Relaxed point defects in SmThGe2 (I41/amd)

Each is one defect in a periodic cell, named by the atoms that it adds and removes. Nearby atoms may have rearranged, and its site needn't be the most stable one. Unless it was free, the lattice is the bulk crystal's, which may come from another functional.

One Sm vacancy (Ge40Sm19Th20), relaxed in r2SCAN:
79
Lattice="8.5293 -4.2647 0 4.2647 8.5293 0 10.6616 -6.397 23.303" pbc="T T T"
Th 4.264 -2.131 1.52
Th 8.532 -2.132 1.522
Ge 2.133 -0.002 1.464
Ge 6.397 0 1.466
Ge 10.662 -0.001 1.464
Th 4.266 2.131 1.534
Th 8.531 2.133 1.545
Ge 6.397 4.265 1.464
Ge 10.663 4.265 1.47
Th 4.265 6.397 1.537
Sm 10.656 -4.264 4.355
Sm 6.398 0.001 4.352
Sm 10.662 0.001 4.352
Sm 6.395 4.265 4.352
Sm 10.668 4.269 4.358
Ge 4.263 2.129 4.848
Ge 4.265 -2.131 4.863
Ge 8.53 -2.122 4.852
Ge 8.531 2.142 4.856
Ge 12.793 2.13 4.856
Ge 8.53 -4.268 6.818
Ge 4.264 -0.007 6.79
Ge 8.53 -0.004 6.792
Ge 12.792 -0.002 6.795
Ge 8.529 4.264 6.79
Sm 6.4 -2.133 7.298
Sm 10.661 -2.133 7.295
Sm 6.394 2.131 7.291
Sm 10.662 2.128 7.297
Sm 14.923 2.128 7.299
Th 12.796 -4.267 10.105
Th 8.528 -0.003 10.112
Th 12.793 0.002 10.111
Th 8.524 4.265 10.108
Th 8.529 -4.266 10.154
Ge 6.396 -2.132 10.189
Ge 10.665 -2.133 10.187
Ge 14.926 -2.133 10.176
Ge 10.657 2.133 10.189
Ge 14.927 2.132 10.189
Ge 12.794 -4.28 13.128
Ge 8.541 -0.016 13.131
Ge 12.781 0.012 13.13
Ge 17.059 0.012 13.129
Th 14.942 -6.414 13.185
Ge 8.53 -4.266 13.211
Th 10.657 -2.151 13.177
Th 14.926 -2.134 13.176
Th 10.668 2.149 13.18
Th 14.912 2.147 13.186
Sm 12.815 -4.245 15.997
Sm 17.064 -4.228 16.002
Sm 12.785 -0.037 16.002
Sm 17.035 -0.021 15.999
Ge 14.924 -2.131 16.408
Ge 14.897 -6.422 16.626
Ge 19.178 -2.11 16.649
Ge 14.952 2.16 16.624
Ge 10.671 -2.15 16.651
Ge 17.047 -6.386 18.31
Ge 12.808 2.121 18.311
Ge 12.794 -6.397 18.386
Ge 12.735 -2.131 18.461
Ge 17.118 -2.134 18.463
Sm 10.61 -4.26 18.89
Sm 14.942 -4.216 18.942
Sm 14.911 -0.045 18.941
Sm 19.245 -0.003 18.888
Sm 19.192 -4.263 18.981
Ge 19.184 -8.531 21.8
Th 12.794 -6.395 21.765
Th 17.058 -6.395 21.781
Ge 14.924 -4.269 21.815
Th 12.788 -2.136 21.763
Th 17.065 -2.125 21.763
Th 21.323 -2.133 21.784
Ge 14.929 0.009 21.815
Ge 19.199 0.005 21.8
Ge 19.19 -4.263 21.85

One Th vacancy (Ge40Sm20Th19), relaxed in r2SCAN:
79
Lattice="8.5293 -4.2647 0 4.2647 8.5293 0 10.6616 -6.397 23.303" pbc="T T T"
Ge 2.132 -0.006 1.438
Ge 10.665 4.265 1.439
Th 4.266 -2.132 1.505
Th 8.532 -2.134 1.505
Ge 6.397 -0.009 1.482
Ge 10.663 -0.002 1.485
Th 4.27 2.134 1.542
Th 8.529 2.128 1.544
Ge 6.399 4.27 1.48
Th 4.265 6.397 1.507
Sm 10.72 -4.262 4.302
Sm 10.603 4.266 4.303
Sm 6.404 0.004 4.369
Sm 10.659 -0.001 4.376
Sm 6.392 4.263 4.368
Ge 8.528 -2.168 4.844
Ge 4.265 2.138 4.818
Ge 8.526 2.133 4.821
Ge 12.793 2.166 4.851
Ge 4.264 -2.129 4.966
Ge 8.529 -4.262 6.466
Ge 4.277 -0.047 6.795
Ge 8.516 4.309 6.787
Ge 8.539 -0.02 6.869
Ge 12.784 0.022 6.856
Sm 6.442 -2.167 7.333
Sm 10.653 -2.171 7.305
Sm 6.396 2.132 7.291
Sm 10.667 2.175 7.308
Sm 14.881 2.169 7.334
Th 12.774 -4.263 10.113
Th 8.528 -0.007 10.113
Th 12.791 0.014 10.116
Th 8.546 4.27 10.118
Ge 6.412 -2.108 10.208
Ge 10.669 -2.139 10.184
Ge 14.925 -2.128 10.181
Ge 10.652 2.146 10.187
Ge 14.908 2.116 10.207
Ge 12.792 -4.265 13.111
Ge 8.533 -0.003 13.122
Ge 12.791 0.001 13.123
Ge 17.064 -0.001 13.111
Th 14.932 -6.405 13.194
Ge 8.531 -4.265 13.18
Th 10.653 -2.141 13.182
Th 14.927 -2.133 13.194
Th 10.671 2.139 13.187
Th 14.922 2.139 13.197
Sm 8.528 -4.267 16.032
Sm 12.801 -4.266 16.001
Sm 17.057 -4.271 16.01
Sm 12.791 0.004 16.01
Sm 17.048 -0.002 16
Ge 14.915 -6.395 16.531
Ge 10.667 -2.128 16.536
Ge 14.924 -2.134 16.515
Ge 19.176 -2.138 16.533
Ge 14.934 2.129 16.52
Ge 12.8 -6.398 18.43
Ge 12.792 -2.136 18.44
Ge 17.067 -2.134 18.435
Ge 17.063 -6.39 18.461
Ge 12.792 2.122 18.463
Sm 10.659 -4.267 18.945
Sm 14.928 -0.004 18.944
Sm 19.197 -0.001 18.948
Sm 14.929 -4.261 18.956
Sm 19.192 -4.267 18.963
Th 12.795 -6.397 21.746
Th 21.324 -2.134 21.747
Ge 19.194 -8.53 21.822
Th 17.059 -6.397 21.772
Ge 14.927 -4.264 21.837
Ge 19.19 -4.265 21.843
Th 12.795 -2.133 21.773
Th 17.059 -2.134 21.772
Ge 14.927 -0.001 21.821
Ge 19.19 0 21.828

One Ge vacancy (Ge39Sm20Th20), relaxed in r2SCAN:
79
Lattice="8.5293 -4.2647 0 4.2647 8.5293 0 10.6616 -6.397 23.303" pbc="T T T"
Th 4.266 -2.132 1.542
Th 8.529 -2.117 1.535
Ge 2.12 -0.007 1.505
Ge 6.397 0.003 1.457
Ge 10.662 -0.002 1.451
Th 4.258 2.12 1.528
Th 8.538 2.141 1.527
Ge 6.396 4.257 1.457
Ge 10.673 4.268 1.506
Th 4.266 6.381 1.536
Sm 6.398 0.026 4.33
Sm 10.662 0.001 4.322
Sm 6.4 4.242 4.33
Sm 10.569 -4.27 4.387
Sm 10.756 4.271 4.388
Ge 4.238 2.093 4.823
Ge 8.556 2.179 4.82
Ge 4.264 -2.127 4.861
Ge 8.52 -2.055 4.956
Ge 12.804 2.056 4.958
Ge 4.179 0.004 6.758
Ge 8.514 0.009 6.765
Ge 12.809 -0.016 6.757
Ge 8.616 4.257 6.76
Sm 10.66 -2.05 7.286
Sm 6.369 -2.03 7.291
Sm 10.66 2.047 7.287
Sm 14.953 2.028 7.292
Sm 6.398 2.132 7.278
Th 12.784 -4.265 10.108
Th 8.527 0.009 10.116
Th 12.793 -0.007 10.117
Th 8.538 4.266 10.107
Ge 6.412 -2.138 10.167
Ge 10.642 -2.141 10.166
Ge 14.926 -2.13 10.16
Ge 10.681 2.144 10.166
Ge 14.912 2.142 10.167
Th 8.529 -4.265 10.268
Ge 12.793 -4.263 13.108
Ge 8.527 -0.002 13.115
Ge 12.796 0 13.114
Ge 17.06 -0.003 13.108
Th 14.919 -6.39 13.197
Ge 8.528 -4.266 13.162
Th 10.665 -2.124 13.199
Th 14.927 -2.132 13.171
Th 10.658 2.123 13.199
Th 14.933 2.125 13.198
Sm 8.528 -4.265 16.029
Sm 12.791 -4.264 15.999
Sm 17.055 -4.268 16.002
Sm 12.794 0 16.001
Sm 17.058 -0.003 15.998
Ge 14.917 -6.398 16.509
Ge 10.661 -2.132 16.499
Ge 14.923 -2.132 16.516
Ge 19.187 -2.132 16.504
Ge 14.929 2.132 16.508
Ge 12.796 -6.397 18.434
Ge 12.802 -2.132 18.435
Ge 17.057 -2.134 18.436
Ge 17.061 -6.396 18.452
Ge 12.796 2.133 18.45
Sm 10.666 -4.262 18.95
Sm 14.927 -4.268 18.946
Sm 19.193 -4.263 18.943
Sm 14.928 0.004 18.948
Sm 19.189 0.001 18.953
Ge 19.191 -8.528 21.836
Th 12.791 -6.398 21.784
Th 17.059 -6.397 21.759
Ge 14.924 -4.266 21.829
Ge 19.192 -4.261 21.827
Th 12.795 -2.132 21.754
Th 17.057 -2.133 21.761
Th 21.325 -2.131 21.782
Ge 14.926 0 21.836
Ge 19.19 0.001 21.84
